Relaxed structures from a DFT study of gaseous InH2I; name: dihydridoiodoindium

They can include metastable forms and fragments. An ion may have rearranged or come apart. Learned potentials proposed many of the starting structures.

The neutral form of InH2I (2 H, 1 I and 1 In atoms, singlet), relaxed in ωB97X-D3(BJ):
4
pbc="F F F"
In 0.075 0.114 -0.267
H 0.501 -1.045 -1.443
H 0.007 1.814 -0.364
I -0.583 -0.883 2.074

The cation of InH2I (2 H, 1 I and 1 In atoms, charge +1, doublet), relaxed in ωB97X-D3(BJ):
4
pbc="F F F"
In 0.203 0.226 -0.484
H 0.628 -1.164 -1.304
H -0.014 1.851 -0.172
I -0.816 -0.913 1.96

The anion of InH2I (2 H, 1 I and 1 In atoms, charge -1, doublet), relaxed in ωB97X-D3(BJ):
4
pbc="F F F"
In 0.618 0.163 -0.083
H 0.481 -0.978 -1.436
H -0.096 1.754 -0.414
I -1.003 -0.939 1.933
